Relaxed surfaces of HgSnIn2S6 (I41/amd)

Miller indices refer to the conventional cell with roughly a = 7.7 Å, c = 32.6 Å. A slab's termination, or an adsorbate's site, needn't be the most stable one. Unless it was free, the lattice is the bulk crystal's, which may come from another functional.

A (001) slab (4 Hg, 8 In, 24 S and 4 Sn atoms), relaxed in r2SCAN:
40
Lattice="7.681 0 0 0 7.681 0 0 0 28.1717" pbc="T T F"
S 0 4.173 6.878
S 0 7.349 6.878
S 3.84 3.985 7.48
S 3.84 7.536 7.48
In 1.912 5.761 7.585
In 5.769 5.761 7.585
Hg 0 1.92 7.684
Sn 3.84 0.094 10.018
S 2.014 1.92 9.969
S 5.667 1.92 9.969
Sn 3.84 3.746 10.018
S 2.087 5.761 10.094
S 5.594 5.761 10.094
Hg 0 5.761 11.666
S 3.84 0.088 12.534
S 3.84 3.753 12.534
In 2.007 1.92 12.675
In 5.674 1.92 12.675
S 0 0.216 12.859
S 0 3.624 12.859
S 1.704 1.92 15.313
S 5.977 1.92 15.313
In 0 3.927 15.497
In 0 7.594 15.497
S 1.832 5.761 15.638
S 5.849 5.761 15.638
Hg 3.84 1.92 16.506
S 3.84 4.008 18.078
S 3.84 7.514 18.078
S 0 3.934 18.203
Sn 1.826 5.761 18.154
Sn 5.855 5.761 18.154
S 0 7.588 18.203
Hg 0 1.92 20.487
In 3.84 0.008 20.587
In 3.84 3.833 20.587
S 2.065 5.761 20.692
S 5.616 5.761 20.692
S 2.252 1.92 21.293
S 5.428 1.92 21.293

A (112) slab (8 Hg, 16 In, 48 S and 8 Sn atoms), relaxed in r2SCAN with the first 34 atoms held:
80
Lattice="10.8625 0 0 0 17.1973 0 0 0 24.5414" pbc="T T F"
S 5.382 0.692 10.497
In 2.785 0.882 10.538
Hg 4.073 4.972 10.542
S 0.049 9.291 10.497
In 2.646 9.481 10.538
Hg 1.358 13.571 10.542
S 0.142 0.931 10.777
S 5.289 9.53 10.777
In 10.793 3.472 11.4
In 5.501 12.071 11.4
S 8.196 3.649 11.481
S 8.098 12.248 11.481
S 2.573 3.289 11.562
S 2.858 11.888 11.562
S 10.768 6.01 12.218
S 5.526 14.609 12.218
Sn 8.147 6.026 12.323
Sn 8.147 14.624 12.323
S 5.526 6.041 12.428
S 10.768 14.64 12.428
S 2.573 0.163 13.084
S 2.858 8.762 13.084
S 8.098 8.402 13.166
In 5.501 8.579 13.247
S 8.196 17.001 13.166
In 10.793 17.178 13.247
S 0.142 2.522 13.869
S 5.289 11.12 13.869
In 2.785 2.57 14.109
Hg 1.358 7.079 14.105
In 2.646 11.169 14.109
Hg 4.073 15.678 14.105
S 5.382 2.761 14.15
S 0.049 11.359 14.15
Sn 2.544 7.806 7.16
Sn 2.887 16.405 7.16
S 10.822 7.822 7.274
S 5.471 16.421 7.274
S 7.966 2.025 7.689
S 8.328 10.624 7.689
S 2.862 1.632 8.032
S 2.57 10.23 8.032
In 5.431 1.745 8.24
In 0.001 10.343 8.24
S 5.539 4.321 8.537
S 10.754 12.92 8.537
S 10.633 4.484 8.947
S 5.661 13.082 8.947
In 8.023 4.216 9.044
In 8.271 12.815 9.044
Hg 9.018 0.599 9.322
Hg 7.276 9.197 9.322
Sn 10.807 6.908 9.653
S 2.558 6.956 9.684
Sn 5.486 15.507 9.653
S 2.873 15.554 9.684
S 8.186 6.844 9.826
S 8.108 15.443 9.826
S 7.993 5.221 14.8
S 8.301 13.819 14.8
S 2.707 4.971 15.021
S 2.724 13.57 15.021
Sn 5.199 5.174 15.061
Sn 0.232 13.773 15.061
Hg 9.001 2.994 15.312
Hg 7.293 11.592 15.312
In 8.148 7.762 15.578
In 8.146 16.361 15.578
S 5.541 7.629 15.67
S 10.753 16.227 15.67
S 10.683 7.613 16.082
S 5.61 16.212 16.082
In 5.697 1.487 16.33
In 10.597 10.086 16.33
S 8.137 1.378 16.909
S 8.157 9.977 16.909
S 5.561 4.519 17.453
S 10.732 13.118 17.453
S 4.322 2.896 17.752
S 1.11 11.495 17.752

A (211) slab (12 Hg, 24 In, 72 S and 12 Sn atoms), relaxed in r2SCAN with the first 48 atoms held:
120
Lattice="17.1973 0 0 -5.1459 16.3862 0 0 0 26.381" pbc="T T F"
In 12.027 6.523 11.126
Hg 14.428 2.731 11.159
S 12.036 15.418 11.198
S 5.95 7.395 11.257
S 3.468 15.617 11.268
S 14.549 7.332 11.436
In 6.006 16.38 11.563
S 2.791 8.945 11.851
S 11.39 8.913 11.943
S 13.693 0.511 11.969
S 5.333 0.807 11.974
Hg 2.399 13.355 12.013
Sn 7.741 1.531 12.176
Sn 5.168 9.724 12.176
Sn 13.767 9.724 12.176
Hg 7.937 6.093 12.34
S 10.148 2.255 12.379
S 1.789 2.551 12.384
S -1.054 10.535 12.409
S 7.545 10.503 12.502
In 4.33 3.068 12.79
S 12.985 12.116 12.916
S 6.868 3.831 13.085
S 4.386 12.053 13.095
Hg 1.054 0.331 13.194
S 15.498 4.03 13.155
In -1.691 12.925 13.227
In 0.838 4.81 13.402
S 3.379 5.467 13.408
In 6.908 12.878 13.358
S 9.315 13.915 13.498
S 12.217 5.702 13.59
S 0.716 13.821 13.766
Sn 14.624 6.393 13.884
S 6.189 15.351 14.002
S -0.165 7.084 14.179
S -2.41 15.257 14.271
S 8.672 7.318 14.36
In 11.213 7.976 14.367
In -0.003 16.294 14.41
In 8.596 16.247 14.542
S 13.751 8.756 14.614
Hg 10.998 12.455 14.575
S 7.665 0.733 14.674
S 5.184 8.954 14.684
S 16.264 0.67 14.853
In 7.722 9.718 14.979
S 4.507 2.283 15.267
S 8.503 11.986 7.01
In 10.308 13.242 8.001
S 12.722 13.915 7.997
S 2.084 0.93 8.465
S 9.626 15.647 8.503
S 3.414 7.757 8.57
Sn 5.91 8.314 8.748
S 0.032 9.422 8.727
Sn 3.549 16.375 8.749
Sn 17.108 0.002 8.936
Hg 7.152 12.281 8.963
S 10.969 1.064 9.135
S 16.29 2.403 9.37
Hg 5.663 3.136 9.496
S 7.853 2.342 9.623
S 3.661 4.281 9.6
In 2.453 9.926 9.563
S 5.174 10.621 9.687
S 13.777 10.637 9.725
S 1.597 12.28 9.829
In 1.477 2.903 9.875
S 12.858 4.395 9.915
In -0.874 11.42 10.074
In 10.603 3.404 10.229
Hg -0.342 7.539 10.173
S 9.647 5.744 10.422
S 10.471 12.347 10.36
Sn 12.944 12.937 10.398
S -1.86 13.729 10.71
S 0.942 5.564 10.832
S 6.945 13.934 10.839
In 3.359 6.609 10.976
In 9.465 14.65 11.021
S 13.083 2.25 15.258
S 10.186 10.16 15.445
Hg 4.459 6.607 15.533
S 1.831 10.609 15.54
Sn 15.461 3.06 15.685
S 0.666 3.859 15.835
Sn 4.292 11.395 15.813
S 6.785 11.985 15.795
Sn 6.845 2.939 15.898
S 9.379 3.476 15.878
S -1.599 12.183 15.872
Hg 4.455 15.665 15.871
In 0.918 13.003 16.143
S 14.684 5.44 16.348
Hg -1.616 9.802 16.289
In 8.81 5.829 16.358
In 0.154 6.256 16.524
S 12.14 13.685 16.566
S 6.383 5.337 16.721
S 3.347 13.542 16.714
In -2.678 14.677 16.749
S -0.164 15.167 16.944
S 10.841 7.086 17.022
S 8.886 15.353 17.056
Sn 11.297 16.008 17.111
S 2.546 6.79 17.225
Hg 12.282 5.209 17.495
In 13.068 1.307 17.627
In 1.793 9.119 17.583
S 10.719 0.261 17.931
S -0.609 8.284 17.897
S 15.517 2.043 17.995
S 4.726 10.215 17.986
S 1.386 0.078 18.107
S 6.764 1.801 18.102
In 9.895 2.547 18.241
S 12.157 3.319 19.012
S 3.047 10.469 19.156
S 7.811 3.086 19.34

A (110) slab (8 Hg, 16 In, 48 S and 8 Sn atoms), relaxed in r2SCAN with the first 38 atoms held:
80
Lattice="10.8625 0 0 -5.4313 16.3171 0 0 0 25.2025" pbc="T T F"
S 2.573 2.837 11.101
S 0.142 5.322 11.101
S 8.052 8.207 11.149
S 0.095 16.269 11.149
Sn 8.147 0 11.243
Sn 5.431 8.159 11.243
S 5.48 10.68 11.195
In -2.785 10.873 11.174
In 0.07 13.602 11.174
S 2.667 13.796 11.195
S 10.768 0.048 11.338
S 8.196 2.521 11.292
In -0.07 2.715 11.313
In 2.785 5.444 11.313
S 5.382 5.637 11.292
S 2.81 8.11 11.338
S -0.142 10.995 11.386
S -2.573 13.481 11.386
Hg 4.073 1.562 12.601
Hg -1.358 6.596 12.601
S -2.573 10.995 13.817
S -0.142 13.481 13.817
S 8.242 0.048 13.864
S -0.049 2.521 13.91
In 8.217 2.715 13.889
In 5.362 5.444 13.889
S 2.764 5.637 13.91
S 5.336 8.11 13.864
Sn 0 0 13.959
Sn 2.716 8.159 13.959
S 2.667 10.68 14.008
In 0.07 10.873 14.029
In -2.785 13.602 14.029
S 5.48 13.796 14.008
S 5.573 2.837 14.101
S 8.005 5.322 14.101
S 0.095 8.207 14.054
S -2.81 16.269 14.054
S 5.218 2.19 7.904
S 0.397 3.132 7.903
S 8.498 5.84 7.956
Hg 9.746 1.404 8.12
S 2.857 11.031 8.119
S 5.342 13.315 8.068
S -0.094 8.31 8.291
S 2.521 0.096 8.46
S -2.835 10.657 8.494
S 0.145 13.912 8.484
In 2.876 2.823 8.554
S 2.64 5.41 8.631
In 0.089 5.812 8.56
S 5.562 8.15 8.644
S 2.655 16.165 8.606
Sn -2.64 8.147 8.652
In 5.391 10.761 8.686
In 2.902 13.471 8.737
Sn -0.526 16.267 8.705
Hg 1.361 9.797 9.701
Hg -4.129 14.505 9.709
Hg 6.736 9.97 15.497
Hg 1.36 14.677 15.504
Sn -0.52 8.208 16.499
In 2.899 11.007 16.465
In 5.391 13.714 16.516
S 0.13 0.009 16.558
Sn 2.79 0.012 16.551
In 5.52 2.345 16.641
S 8.07 2.749 16.573
In 8.31 5.337 16.646
S 2.65 8.313 16.598
S 7.957 8.064 16.744
S 0.146 10.566 16.719
S -2.836 13.818 16.708
S -0.095 16.165 16.912
Hg 4.31 6.756 17.08
S 5.339 11.159 17.134
S 2.857 13.446 17.085
S 3.067 2.319 17.246
S 5.826 5.029 17.28
S -0.212 5.966 17.298
